Relaxed point defects in Ca4Li4Sb3As (Pmn21)

Each is one defect in a periodic cell, named by the atoms that it adds and removes. Nearby atoms may have rearranged, and its site needn't be the most stable one. Unless it was free, the lattice is the bulk crystal's, which may come from another functional.

Ca in place of one As atom (As3Ca17Li16Sb12, charge -1, atomic moments summing to 0.6 μB), relaxed in r2SCAN+rVV10:
48
Lattice="0 -8.1702 -7.5204 0 8.1702 -7.5204 9.0904 0 -7.5204" pbc="T T T"
Ca 9.083 -0.541 -18.825
Ca 9.061 2.828 -18.294
Li 6.709 1.343 -17.476
Sb 6.789 -1.356 -16.699
Li 9.086 -2.756 -16.115
Li 4.498 -2.613 -16.006
Ca 9.081 0.535 -15.234
Ca 6.886 3.671 -15.067
Ca 6.682 -4.362 -14.959
Ca 4.538 0.423 -15.047
Li 9.088 -5.455 -13.822
Li 2.34 -1.487 -13.805
Li 6.766 -1.447 -13.832
Li 6.745 6.646 -13.821
As 4.473 -2.81 -13.276
As 4.594 5.341 -13.282
Sb 6.88 -6.858 -12.925
Sb 6.839 1.246 -12.938
Sb 2.201 1.319 -12.905
Li 4.517 -5.471 -12.502
Li 4.587 2.701 -12.502
Ca 4.547 7.792 -11.362
Ca 6.462 -3.54 -11.272
Ca 4.543 -0.377 -11.334
Ca 2.612 4.616 -11.266
Ca 2.3 -3.743 -11.199
Ca 6.791 4.416 -11.212
Li 2.135 -6.666 -9.993
Li 6.969 1.505 -9.996
Li 2.362 1.361 -9.937
Sb 4.501 -5.342 -9.529
Sb 4.596 2.83 -9.531
As 0.004 -5.322 -9.28
Sb 2.31 -1.325 -9.176
Sb 6.809 -1.219 -9.209
Sb 2.301 6.976 -9.194
Li 0.027 5.465 -8.787
Li 4.607 -2.622 -8.5
Ca 0.003 -7.933 -7.597
Ca 2.412 -4.364 -7.461
Ca 4.575 0.412 -7.52
Ca 2.244 3.708 -7.497
Li 2.343 -1.447 -6.305
Sb -0.001 5.26 -5.781
Sb 0.002 -2.9 -5.633
Sb 2.257 1.247 -5.437
Li 0.003 2.609 -4.72
Ca 0.006 -0.444 -3.803

Ca in place of one As atom (As3Ca17Li16Sb12, charge +2, atomic moments summing to 0.3 μB), loosely relaxed in r2SCAN+rVV10:
48
Lattice="0 -8.1702 -7.5204 0 8.1702 -7.5204 9.0904 0 -7.5204" pbc="T T T"
Ca 9.072 -0.592 -18.815
Ca 9.071 2.843 -18.561
Li 6.753 1.284 -17.475
Sb 6.782 -1.355 -16.696
Li 9.081 -2.79 -16.146
Li 4.486 -2.593 -16.025
Ca 4.529 0.419 -15.052
Ca 9.066 0.369 -15.12
Ca 6.645 -4.339 -14.992
Ca 6.803 3.776 -14.945
Li 2.335 -1.453 -13.807
Li 6.728 -1.442 -13.828
Li 6.77 6.701 -13.801
As 4.462 -2.795 -13.296
As 4.611 5.369 -13.29
Sb 9.084 -2.879 -13.163
Sb 6.83 1.266 -12.965
Sb 6.896 -6.836 -12.925
Sb 2.187 1.344 -12.903
Li 4.517 -5.466 -12.487
Li 4.572 2.715 -12.489
Ca 6.428 -3.478 -11.301
Ca 4.531 -0.34 -11.316
Ca 4.557 7.792 -11.34
Ca 2.284 -3.725 -11.195
Ca 6.804 4.415 -11.201
Ca 2.648 4.684 -11.248
Li 2.175 -6.653 -10.008
Li 2.319 1.348 -9.952
Li 6.963 1.49 -9.998
Sb 4.579 -5.3 -9.527
Sb 4.544 2.797 -9.536
As 0.014 -5.334 -9.287
Sb 2.284 -1.302 -9.171
Sb 6.822 -1.249 -9.205
Sb 2.309 6.99 -9.203
Li 0.061 5.449 -8.79
Li 4.589 -2.6 -8.526
Ca 0.009 -7.956 -7.607
Ca 2.437 -4.333 -7.462
Ca 4.574 0.381 -7.533
Ca 2.299 3.768 -7.438
Li -0.001 -5.427 -6.49
Li 2.355 -1.444 -6.305
Sb 0.007 5.263 -5.806
Sb 2.263 1.264 -5.46
Li 0.01 2.624 -4.73
Ca 0.012 -0.404 -3.786

Ca in place of one As atom (As3Ca17Li16Sb12, charge +4, atomic moments summing to 0.2 μB), loosely relaxed in r2SCAN+rVV10:
48
Lattice="0 -8.1702 -7.5204 0 8.1702 -7.5204 9.0904 0 -7.5204" pbc="T T T"
Ca 9.088 -0.677 -18.88
Li 6.679 1.309 -17.529
Sb 6.83 -1.278 -16.705
Li 9.083 -2.802 -16.168
Li 4.508 -2.562 -16.035
Ca 6.629 -4.323 -14.979
Ca 4.536 0.409 -15.048
Ca 6.696 3.792 -14.848
Li 2.334 -1.461 -13.811
Li 6.711 -1.438 -13.82
Li 6.773 6.712 -13.806
As 4.471 -2.79 -13.302
As 4.619 5.385 -13.296
Sb 6.827 1.261 -12.953
Sb 6.913 -6.84 -12.911
Sb 2.186 1.331 -12.912
Li 4.576 2.689 -12.45
Li 4.529 -5.479 -12.446
Ca 6.388 -3.437 -11.312
Ca 4.555 -0.384 -11.34
Ca 0.001 2.836 -11.275
Ca 2.707 4.719 -11.307
Ca 4.544 7.782 -11.344
Ca 2.275 -3.738 -11.183
Ca 6.819 4.422 -11.182
Li 2.164 -6.672 -9.994
Li 2.408 1.298 -10.019
Li 6.933 1.489 -10
Sb 4.588 -5.289 -9.523
Sb 4.503 2.837 -9.527
As 0.001 -5.331 -9.305
Sb 2.253 -1.269 -9.179
Sb 6.813 -1.258 -9.194
Sb 2.278 6.918 -9.196
Li 0 5.501 -8.667
Li 4.57 -2.565 -8.539
Ca 0.002 -7.949 -7.609
Ca 2.459 -4.314 -7.455
Ca 4.56 0.392 -7.524
Ca 0.003 0.277 -7.446
Ca 2.394 3.771 -7.326
Li 0.004 -5.397 -6.632
Li 2.385 -1.438 -6.295
Sb 0.003 5.223 -5.837
Sb 0.006 -2.872 -5.63
Sb 2.274 1.258 -5.427
Li 0.006 2.612 -4.723
Ca 0 -0.395 -3.754

Ca in place of one Sb atom (As4Ca17Li16Sb11, charge +1, atomic moments summing to 0.6 μB), loosely relaxed in r2SCAN+rVV10:
48
Lattice="0 -8.1702 -7.5204 0 8.1702 -7.5204 9.0904 0 -7.5204" pbc="T T T"
Li 9.085 2.717 -19.957
Ca 9.084 -0.234 -18.867
Li 6.925 1.493 -17.577
As 9.087 2.913 -17.063
Sb 6.896 -1.317 -16.65
Li 9.086 5.468 -16.231
Li 4.501 -2.625 -16.042
Ca 4.554 0.36 -15.062
Ca 6.545 -4.565 -14.934
Ca 6.862 3.748 -14.942
Li 2.311 -1.483 -13.818
Li 6.767 6.673 -13.814
Li 6.614 -1.412 -13.704
As 4.512 -2.836 -13.269
As 4.582 5.297 -13.268
Sb 6.804 -6.963 -12.96
Sb 2.28 1.218 -12.963
Sb 6.812 1.305 -12.924
Li 4.512 2.681 -12.465
Li 4.587 -5.498 -12.444
Ca 2.524 -3.734 -11.265
Ca 6.865 -3.716 -11.284
Ca 4.528 -0.412 -11.312
Ca 2.232 4.448 -11.295
Ca 6.576 4.424 -11.264
Ca 4.556 7.745 -11.305
Li 2.123 -6.678 -10.053
Li 0 -2.866 -10.106
Li 2.151 1.499 -10.063
Li 6.957 1.488 -10.051
Sb 4.625 -5.364 -9.541
Sb 4.471 2.811 -9.545
As 0.001 -5.206 -9.248
Sb 6.832 -1.248 -9.224
Sb 2.252 6.924 -9.225
Sb 2.192 -1.309 -9.139
Li 4.58 -2.628 -8.518
Ca 0 -7.697 -7.596
Ca 4.539 0.378 -7.555
Ca 0.002 0.661 -7.561
Ca 2.53 -4.566 -7.417
Ca 2.23 3.759 -7.427
Ca 0.003 -2.763 -7.196
Li 2.504 -1.42 -6.197
Sb 0.001 5.299 -5.58
Sb 2.284 1.311 -5.411
Li 0.012 2.652 -4.538
Ca 0.002 -0.623 -4.016

Ca in place of one Sb atom (As4Ca17Li16Sb11, charge +3), loosely relaxed in r2SCAN+rVV10:
48
Lattice="0 -8.1702 -7.5204 0 8.1702 -7.5204 9.0904 0 -7.5204" pbc="T T T"
Li 9.08 2.692 -19.847
Ca 9.083 -0.248 -18.875
Li 6.928 1.49 -17.594
As 9.087 2.956 -17.099
As 9.086 -5.203 -16.762
Sb 6.903 -1.311 -16.653
Li 9.084 5.478 -16.19
Li 4.508 -2.624 -16.042
Ca 9.086 -7.7 -15.094
Ca 4.547 0.359 -15.07
Ca 6.521 -4.604 -14.971
Ca 6.859 3.737 -14.947
Li 2.306 -1.471 -13.814
Li 6.744 6.678 -13.804
Li 6.594 -1.404 -13.729
As 4.57 -2.826 -13.266
As 4.511 5.241 -13.262
Sb 9.085 5.294 -13.11
Sb 6.813 -6.925 -12.958
Sb 2.268 1.257 -12.95
Sb 6.857 1.242 -12.931
Li 4.532 2.645 -12.465
Li 4.577 -5.516 -12.448
Ca 2.552 -3.729 -11.264
Ca 4.54 -0.404 -11.297
Ca 6.557 4.428 -11.261
Ca 4.546 7.768 -11.29
Ca 6.794 -3.718 -11.188
Ca 2.291 4.429 -11.203
Li 0.003 -2.901 -10.233
Li 2.15 1.492 -10.073
Li 2.142 -6.67 -10.043
Li 6.94 1.495 -10.044
Sb 4.622 -5.387 -9.551
Sb 4.47 2.793 -9.549
Sb 6.827 -1.249 -9.203
Sb 2.254 6.919 -9.209
Sb 2.185 -1.3 -9.135
Li 4.575 -2.629 -8.514
Ca 4.544 0.389 -7.561
Ca 0.006 0.751 -7.623
Ca 2.588 -4.615 -7.462
Ca 0.009 -2.765 -7.412
Ca 2.23 3.757 -7.423
Li 2.525 -1.403 -6.215
Sb 2.253 1.262 -5.425
Li 0.011 2.67 -4.549
Ca 0.003 -0.512 -3.84

Ca in place of one Sb atom (As4Ca17Li16Sb11, charge -1), relaxed in r2SCAN+rVV10:
48
Lattice="0 -8.1702 -7.5204 0 8.1702 -7.5204 9.0904 0 -7.5204" pbc="T T T"
Li 9.073 2.668 -19.944
Ca 9.074 -0.261 -18.858
Li 6.918 1.498 -17.562
As 9.088 2.902 -17.024
Sb 6.891 -1.325 -16.672
Li 9.084 5.472 -16.2
Li 4.492 -2.621 -16.045
Ca 9.088 -7.639 -15.11
Ca 4.541 0.403 -15.074
Ca 9.087 0.589 -15.084
Ca 6.583 -4.518 -14.921
Ca 6.851 3.727 -14.938
Li 2.326 -1.488 -13.823
Li 6.771 6.664 -13.829
Li 6.586 -1.395 -13.69
As 4.485 -2.861 -13.275
As 4.611 5.315 -13.282
Sb 6.796 -6.993 -12.959
Sb 2.294 1.208 -12.965
Sb 6.802 1.309 -12.926
Li 4.506 2.688 -12.474
Li 4.582 -5.504 -12.441
Ca 2.514 -3.737 -11.263
Ca 6.859 -3.717 -11.302
Ca 4.535 -0.438 -11.325
Ca 6.586 4.43 -11.273
Ca 2.238 4.466 -11.321
Ca 4.547 7.709 -11.325
Li 2.115 -6.682 -10.062
Li 2.158 1.52 -10.066
Li 0.006 -2.854 -10.036
Li 6.956 1.486 -10.043
Sb 4.612 -5.346 -9.536
Sb 4.488 2.831 -9.541
As 0.006 -5.196 -9.272
Sb 6.848 -1.243 -9.229
Sb 2.235 6.936 -9.218
Sb 2.203 -1.309 -9.148
Li 4.591 -2.621 -8.517
Ca 4.562 0.394 -7.575
Ca 2.491 -4.524 -7.425
Ca 2.23 3.749 -7.427
Ca 0.01 -2.773 -7.121
Li 2.538 -1.408 -6.199
Sb 0.003 5.299 -5.589
Sb 2.279 1.329 -5.41
Li 0.011 2.644 -4.539
Ca 0.004 -0.673 -4.071

Ca in place of one Sb atom (As4Ca17Li16Sb11, charge +2, atomic moments summing to 0.3 μB), loosely relaxed in r2SCAN+rVV10:
48
Lattice="0 -8.1702 -7.5204 0 8.1702 -7.5204 9.0904 0 -7.5204" pbc="T T T"
Li 9.053 2.727 -19.889
Ca 9.083 -0.235 -18.878
Li 6.924 1.5 -17.591
As 9.086 2.949 -17.096
Sb 6.904 -1.302 -16.645
Li 9.086 5.472 -16.205
Li 4.502 -2.623 -16.043
Ca 9.086 -7.685 -15.111
Ca 4.545 0.36 -15.069
Ca 6.528 -4.569 -14.938
Ca 6.864 3.734 -14.941
Li 2.284 -1.47 -13.813
Li 6.768 6.676 -13.816
Li 6.559 -1.485 -13.718
As 4.479 -2.843 -13.264
As 4.587 5.258 -13.266
Sb 9.082 5.293 -13.098
Sb 6.801 -6.947 -12.96
Sb 2.265 1.273 -12.96
Sb 6.859 1.208 -12.942
Li 4.561 -5.51 -12.451
Li 4.551 2.648 -12.462
Ca 2.514 -3.74 -11.255
Ca 6.789 -3.717 -11.253
Ca 4.521 -0.41 -11.308
Ca 2.291 4.45 -11.251
Ca 4.556 7.757 -11.299
Ca 6.583 4.432 -11.244
Li 0.004 -2.865 -10.147
Li 2.156 1.513 -10.077
Li 6.959 1.487 -10.055
Li 2.13 -6.675 -10.045
Sb 4.482 2.807 -9.55
Sb 4.619 -5.373 -9.547
As 0.003 -5.192 -9.238
Sb 6.838 -1.246 -9.224
Sb 2.254 6.925 -9.213
Sb 2.19 -1.297 -9.141
Li 4.589 -2.621 -8.523
Ca 4.541 0.388 -7.563
Ca 0.026 0.744 -7.623
Ca 2.575 -4.561 -7.441
Ca 2.234 3.761 -7.423
Ca 0.005 -2.747 -7.273
Li 2.539 -1.444 -6.192
Sb 2.262 1.27 -5.422
Li 0.008 2.644 -4.542
Ca 0.033 -0.608 -3.926

Ca in place of one Sb atom (As4Ca17Li16Sb11, charge +4, atomic moments summing to 0.2 μB), loosely relaxed in r2SCAN+rVV10:
48
Lattice="0 -8.1702 -7.5204 0 8.1702 -7.5204 9.0904 0 -7.5204" pbc="T T T"
Ca 9.087 -0.274 -18.87
Li 6.932 1.487 -17.598
As 9.086 2.981 -17.123
As 9.081 -5.209 -16.753
Sb 6.904 -1.314 -16.647
Li 9.086 5.489 -16.184
Li 4.507 -2.623 -16.034
Ca 4.535 0.373 -15.08
Ca 6.502 -4.615 -14.982
Ca 6.858 3.747 -14.941
Li 2.324 -1.473 -13.816
Li 6.549 -1.371 -13.781
Li 6.755 6.687 -13.802
As 4.6 -2.855 -13.255
As 4.49 5.254 -13.256
Sb 6.82 -6.912 -12.949
Sb 6.864 1.231 -12.937
Sb 2.269 1.26 -12.945
Li 4.534 2.631 -12.454
Li 4.573 -5.53 -12.449
Li 0.001 2.615 -12.244
Ca 2.553 -3.734 -11.265
Ca 4.546 -0.404 -11.294
Ca 9.087 -0.411 -11.276
Ca 6.547 4.424 -11.259
Ca 4.543 7.767 -11.285
Ca 2.343 4.424 -11.152
Ca 6.751 -3.731 -11.15
Li 0.002 -2.927 -10.287
Li 2.148 1.488 -10.079
Li 2.164 -6.662 -10.032
Li 6.914 1.5 -10.032
Sb 4.629 -5.388 -9.557
Sb 4.464 2.785 -9.551
Sb 6.825 -1.251 -9.199
Sb 2.257 6.923 -9.207
Sb 2.182 -1.307 -9.128
Li 4.57 -2.628 -8.515
Ca 0.003 0.773 -7.653
Ca -0.001 -7.699 -7.557
Ca 4.555 0.388 -7.568
Ca 2.59 -4.622 -7.456
Ca 0.006 -2.773 -7.513
Ca 2.231 3.753 -7.425
Li 2.558 -1.379 -6.249
Sb -0.001 5.294 -5.599
Sb 2.241 1.241 -5.419
Li 0.007 2.686 -4.598

One interstitial Li atom (As8Ca32Li33Sb24, charge +1), relaxed in r2SCAN+rVV10:
97
Lattice="9.0904 8.1702 -7.5204 9.0904 -8.1702 -7.5204 -9.0904 8.1702 -7.5204" pbc="T T T"
Sb 6.826 9.418 -20.498
Ca 9.089 7.744 -18.892
Ca 6.775 4.428 -18.788
Ca 11.407 4.427 -18.784
Li 6.913 9.654 -17.567
Sb 4.535 2.844 -17.079
As 9.09 2.826 -17.067
Sb 13.646 2.842 -17.077
Sb 4.51 11.016 -17.099
Sb 2.272 6.924 -16.768
Sb 6.795 6.869 -16.79
Li 9.091 5.363 -16.348
Li 4.529 5.516 -16.029
Ca 9.089 0.432 -15.17
Ca 4.531 0.405 -15.125
Ca 13.652 0.399 -15.122
Ca 4.546 8.568 -15.135
Ca 2.232 3.713 -14.977
Ca 6.848 3.708 -15.019
Ca 11.332 3.706 -15.017
Ca 2.216 11.87 -15.008
Li 2.357 6.672 -13.865
Li 6.703 6.658 -13.867
Sb 9.092 5.313 -13.351
Sb -0.002 5.305 -13.275
As 4.547 5.312 -13.281
Sb 0.001 13.474 -13.317
Sb 6.893 9.486 -13.06
Sb 6.828 1.245 -13.021
Sb 11.354 1.244 -13.021
Sb 2.266 1.251 -12.976
Sb -2.276 9.412 -13.01
Sb 2.279 9.411 -13.01
Li 4.558 2.714 -12.516
Li 13.625 2.712 -12.513
Li 4.551 10.88 -12.508
Li 9.092 2.631 -12.284
Li 0.001 10.794 -12.276
Li -0.001 2.632 -12.202
Ca 4.543 -0.431 -11.382
Ca 9.09 -0.418 -11.36
Ca 13.636 -0.433 -11.385
Ca 9.088 7.733 -11.389
Ca 4.564 7.75 -11.395
Ca 6.798 4.457 -11.251
Ca 11.386 4.459 -11.251
Ca -0.002 7.761 -11.344
Ca 6.742 -3.694 -11.243
Ca 11.442 -3.693 -11.237
Ca -2.338 4.453 -11.234
Ca 2.337 4.454 -11.241
Li 6.925 1.49 -10.126
Li 11.257 1.492 -10.126
Li -2.196 9.648 -10.11
Li 2.195 9.648 -10.11
Li 6.925 9.675 -10.086
Li 2.175 1.487 -10.046
Sb 4.582 2.842 -9.584
As 9.091 2.872 -9.54
As 9.088 -5.297 -9.408
As -0.002 2.813 -9.383
Sb 2.292 -1.297 -9.27
Sb -6.846 6.944 -9.268
Sb 6.846 6.942 -9.27
Sb 6.814 -1.247 -9.248
Sb -2.289 6.902 -9.241
Sb 2.284 6.904 -9.238
Li 9.089 -2.711 -8.724
Li -0.002 5.398 -8.712
Li 9.091 5.454 -8.745
Li -4.629 5.579 -8.57
Li 4.626 5.573 -8.596
Li 4.558 -2.654 -8.507
Ca 0 0.13 -7.68
Ca 9.091 -7.736 -7.599
Ca 4.547 0.399 -7.618
Ca 9.091 0.436 -7.642
Ca 6.854 -4.461 -7.456
Ca 6.87 3.703 -7.492
Ca -2.489 3.852 -7.517
Ca 2.488 3.857 -7.517
Li 0 2.743 -6.758
Li 6.745 6.677 -6.351
Li 2.389 -1.511 -6.347
Li 6.733 -1.497 -6.344
Li -6.744 6.679 -6.35
Li -2.359 6.706 -6.338
Li 2.355 6.707 -6.333
As 4.545 -2.859 -5.759
As -4.565 5.323 -5.78
Sb 0 5.275 -5.773
As 4.563 5.322 -5.781
Sb 2.199 1.319 -5.54
Li 4.541 2.712 -4.992
Li 0 2.625 -4.354
Ca 4.525 -0.416 -3.871
Li 2.163 1.507 -2.566

Sb in place of one Li atom (As8Ca32Li31Sb25, charge +2), relaxed in r2SCAN+rVV10:
96
Lattice="9.0904 8.1702 -7.5204 9.0904 -8.1702 -7.5204 -9.0904 8.1702 -7.5204" pbc="T T T"
Sb 6.825 9.437 -20.518
Ca 9.09 7.77 -18.871
Ca 6.782 4.477 -18.775
Ca 11.4 4.478 -18.777
Li 6.836 9.622 -17.64
Sb 4.541 2.858 -17.079
As 9.09 2.883 -17.075
Sb 13.64 2.859 -17.08
Sb 4.532 11.039 -17.079
Sb 2.258 6.913 -16.791
Sb 6.802 6.913 -16.771
Li 9.091 5.45 -16.291
Li 4.536 5.527 -16.048
Ca 9.09 0.577 -15.15
Ca 4.487 0.466 -15.099
Ca 13.696 0.468 -15.098
Ca 4.53 8.555 -15.141
Ca 2.235 3.732 -14.998
Ca 6.843 3.743 -15.011
Ca 11.338 3.743 -15.011
Ca 2.215 11.882 -15.009
Li 2.347 6.683 -13.872
Li 6.72 6.668 -13.88
As 4.542 5.312 -13.297
Sb 9.091 5.323 -13.328
Sb 0 13.5 -13.324
Sb 0.001 5.316 -13.242
Sb 2.267 1.266 -12.998
Sb 6.823 1.259 -13.024
Sb 11.359 1.26 -13.024
Sb -2.268 9.416 -13.02
Sb 2.269 9.417 -13.021
Sb 6.822 9.402 -12.999
Li 4.564 2.714 -12.512
Li 13.617 2.714 -12.511
Li 4.527 10.871 -12.483
Li 0.001 2.642 -12.277
Li 9.09 2.668 -12.274
Li 0 10.837 -12.3
Ca 4.555 -0.446 -11.396
Ca 13.627 -0.446 -11.397
Ca 9.091 -0.341 -11.372
Ca 9.091 7.748 -11.356
Ca -0.001 7.828 -11.392
Ca 4.592 7.754 -11.434
Ca -2.394 4.464 -11.292
Ca 2.396 4.466 -11.292
Ca 6.745 -3.736 -11.23
Ca 11.437 -3.737 -11.23
Ca 6.791 4.472 -11.241
Ca 11.39 4.471 -11.242
Li -2.182 9.737 -10.158
Li 2.182 9.738 -10.158
Li 2.253 1.453 -10.121
Li 6.906 1.507 -10.118
Li 11.275 1.506 -10.118
Li 6.917 9.672 -10.105
As 9.091 -5.249 -9.562
As -0.002 2.617 -9.569
Sb 4.558 2.869 -9.558
As 9.09 2.87 -9.543
Sb 2.288 -1.257 -9.251
Sb 6.833 -1.257 -9.271
Sb -2.378 7.033 -9.258
Sb 2.379 7.035 -9.258
Sb -6.807 6.938 -9.245
Sb 6.807 6.94 -9.245
Li 9.091 -2.704 -8.762
Sb 0.002 5.33 -8.85
Li 9.09 5.465 -8.745
Li 4.555 -2.644 -8.528
Li -4.578 5.54 -8.49
Li 4.579 5.542 -8.489
Ca 9.091 -7.722 -7.629
Ca 0 0.346 -7.591
Ca 4.561 0.385 -7.621
Ca 9.091 0.457 -7.65
Ca 6.857 -4.437 -7.476
Ca 6.876 3.711 -7.488
Ca -2.385 3.645 -7.403
Ca 2.386 3.645 -7.401
Li 2.372 -1.503 -6.36
Li 6.744 -1.488 -6.35
Li -6.731 6.677 -6.351
Li 6.732 6.677 -6.351
Li -2.405 6.709 -6.331
Li 2.406 6.709 -6.332
As 4.55 -2.859 -5.777
As -4.536 5.289 -5.772
Sb 0.001 5.297 -5.818
As 4.536 5.289 -5.771
Sb 2.269 1.231 -5.478
Li 4.565 2.698 -4.961
Li 0 2.606 -4.766
Ca 4.498 -0.417 -3.913
Li 2.174 1.5 -2.584

Ca in place of one Li atom (As8Ca33Li31Sb24, charge +1), relaxed in r2SCAN+rVV10:
96
Lattice="9.0904 8.1702 -7.5204 9.0904 -8.1702 -7.5204 -9.0904 8.1702 -7.5204" pbc="T T T"
Sb 6.811 9.439 -20.533
Ca 9.087 7.811 -18.861
Ca 6.777 4.483 -18.781
Ca 11.401 4.483 -18.78
Li 6.855 9.637 -17.642
Sb 4.531 2.879 -17.083
As 9.088 2.882 -17.095
Sb 13.645 2.879 -17.083
Sb 4.515 11.026 -17.09
Sb 2.26 6.929 -16.781
Sb 6.795 6.912 -16.779
Li 9.088 5.456 -16.298
Li 4.53 5.533 -16.05
Ca 9.089 0.561 -15.178
Ca 4.512 0.442 -15.137
Ca 13.666 0.442 -15.136
Ca 4.533 8.56 -15.14
Ca 2.219 3.724 -15.008
Ca 6.845 3.736 -15.027
Ca 11.33 3.735 -15.026
Ca 2.221 11.902 -15.012
Li 2.349 6.687 -13.882
Li 6.729 6.668 -13.891
As 4.557 5.312 -13.312
Sb 9.089 5.312 -13.336
Sb -0.002 13.521 -13.316
Sb -0.002 5.327 -13.24
Sb 6.83 1.242 -13.037
Sb 11.348 1.241 -13.037
Sb 2.276 1.269 -13.013
Sb -2.277 9.438 -13.037
Sb 2.274 9.437 -13.037
Sb 6.821 9.389 -12.991
Li 4.584 2.7 -12.543
Li 13.593 2.699 -12.542
Li 4.535 10.88 -12.471
Li 9.089 2.644 -12.28
Li -0.002 2.659 -12.253
Li -0.001 10.861 -12.317
Ca 4.558 -0.446 -11.409
Ca 9.088 -0.408 -11.39
Ca 13.617 -0.446 -11.409
Ca 9.088 7.743 -11.357
Ca 4.582 7.752 -11.424
Ca -0.003 7.884 -11.433
Ca -2.45 4.445 -11.335
Ca 2.447 4.445 -11.336
Ca 6.784 -3.715 -11.224
Ca 11.394 -3.715 -11.223
Ca 6.797 4.465 -11.25
Ca 11.381 4.465 -11.249
Li -2.214 9.723 -10.16
Li 2.209 9.723 -10.16
Li 2.23 1.467 -10.122
Li 6.92 1.501 -10.132
Li 11.256 1.501 -10.131
Li 6.913 9.668 -10.101
Sb 4.571 2.855 -9.57
As 9.088 -5.289 -9.522
As -0.003 2.653 -9.544
As 9.088 2.885 -9.546
Sb 2.289 -1.258 -9.258
Sb 6.824 -1.24 -9.261
Sb 6.814 6.924 -9.251
Sb -2.361 7.02 -9.309
Sb 2.356 7.02 -9.307
Sb -6.82 6.925 -9.25
Ca -0.004 5.347 -8.879
Li 9.087 -2.699 -8.74
Li 9.088 5.469 -8.743
Li 4.554 -2.637 -8.529
Li -4.563 5.544 -8.518
Li 4.558 5.543 -8.518
Ca 9.089 0.468 -7.66
Ca 9.089 -7.731 -7.623
Ca -0.001 0.377 -7.617
Ca 4.555 0.39 -7.619
Ca 6.865 -4.445 -7.489
Ca 6.864 3.732 -7.492
Ca -2.409 3.615 -7.391
Ca 2.403 3.615 -7.39
Li 2.359 -1.503 -6.371
Li 6.738 -1.483 -6.361
Li -6.726 6.686 -6.354
Li -2.362 6.679 -6.388
Li 2.359 6.678 -6.387
Li 6.723 6.686 -6.355
As 4.531 -2.859 -5.791
As -4.535 5.295 -5.778
Sb -0.002 5.268 -5.811
As 4.532 5.294 -5.778
Sb 2.267 1.218 -5.47
Li 4.552 2.71 -4.951
Li -0.002 2.615 -4.739
Ca 4.503 -0.418 -3.904
Li 2.172 1.498 -2.58

As in place of one Li atom (As9Ca32Li31Sb24, charge +2), relaxed in r2SCAN+rVV10:
96
Lattice="9.0904 8.1702 -7.5204 9.0904 -8.1702 -7.5204 -9.0904 8.1702 -7.5204" pbc="T T T"
Sb 6.807 9.428 -20.543
Ca 9.089 7.675 -18.878
Ca 6.779 4.442 -18.771
Ca 11.398 4.443 -18.771
Li 6.866 9.648 -17.58
Sb 4.542 2.858 -17.086
As 9.089 2.859 -17.064
Sb 13.635 2.859 -17.088
Sb 4.539 11.038 -17.097
Sb 2.256 6.914 -16.763
Sb 6.813 6.92 -16.79
Li 9.089 5.431 -16.285
Li 4.55 5.537 -16.048
Ca 4.593 0.385 -15.181
Ca 9.088 0.448 -15.171
Ca 13.584 0.384 -15.181
Ca 4.543 8.584 -15.141
Ca 2.242 3.736 -15.05
Ca 6.853 3.716 -15.02
Ca 11.324 3.716 -15.02
Ca 2.232 11.882 -15.03
Li 2.389 6.695 -13.885
Li 6.715 6.675 -13.88
Sb 0 5.331 -13.337
As 4.549 5.315 -13.302
Sb 9.09 5.335 -13.339
Sb -0.001 13.47 -13.342
Sb 6.81 1.244 -13.023
Sb 11.366 1.243 -13.023
Sb 2.28 1.258 -13.024
Sb -2.262 9.418 -13.03
Sb 2.26 9.418 -13.029
Sb 6.821 9.43 -13.038
Li 4.57 2.734 -12.516
Li 13.606 2.732 -12.514
Li 4.537 10.889 -12.514
Li 9.088 2.649 -12.286
Li -0.001 10.81 -12.285
As -0.003 2.648 -12.025
Ca 4.572 -0.467 -11.381
Ca 13.606 -0.466 -11.381
Ca 9.087 -0.41 -11.386
Ca -0.002 7.801 -11.355
Ca 4.556 7.768 -11.405
Ca 9.088 7.785 -11.372
Ca 6.785 -3.719 -11.255
Ca 11.394 -3.72 -11.253
Ca -2.435 4.54 -11.272
Ca 2.433 4.542 -11.273
Ca 6.796 4.477 -11.241
Ca 11.382 4.478 -11.24
Li 2.221 1.48 -10.061
Li 6.91 1.503 -10.132
Li 11.267 1.502 -10.132
Li -2.186 9.673 -10.126
Li 2.184 9.673 -10.126
Li 6.904 9.678 -10.134
Sb 4.549 2.869 -9.577
As 9.089 2.886 -9.558
As 9.089 -5.3 -9.538
As -0.001 2.862 -9.453
Sb 2.274 -1.249 -9.27
Sb -2.273 6.926 -9.261
Sb 2.269 6.924 -9.261
Sb 6.833 -1.255 -9.242
Sb -6.817 6.953 -9.249
Sb 6.814 6.952 -9.249
Li 9.089 -2.725 -8.802
Li 9.089 5.464 -8.768
Li -0.002 5.488 -8.727
Li 4.538 -2.632 -8.528
Li -4.568 5.547 -8.535
Li 4.566 5.547 -8.535
Ca 9.088 -7.725 -7.682
Ca 9.089 0.497 -7.674
Ca -0.002 0.337 -7.597
Ca 4.545 0.415 -7.621
Ca 6.846 -4.433 -7.531
Ca 6.856 3.712 -7.509
Ca -2.333 3.767 -7.451
Ca 2.33 3.766 -7.451
Li 2.374 -1.495 -6.36
Li 6.699 -1.476 -6.365
Li -6.74 6.642 -6.379
Li 6.737 6.642 -6.378
Li -2.351 6.688 -6.35
Li 2.348 6.688 -6.351
As 4.539 -2.855 -5.781
As -4.547 5.317 -5.783
Sb -0.001 5.293 -5.834
As 4.544 5.317 -5.783
Sb 2.267 1.26 -5.516
Li 4.551 2.718 -4.993
Li -0.002 2.642 -4.786
Ca 4.534 -0.402 -3.883
Li 2.183 1.507 -2.612
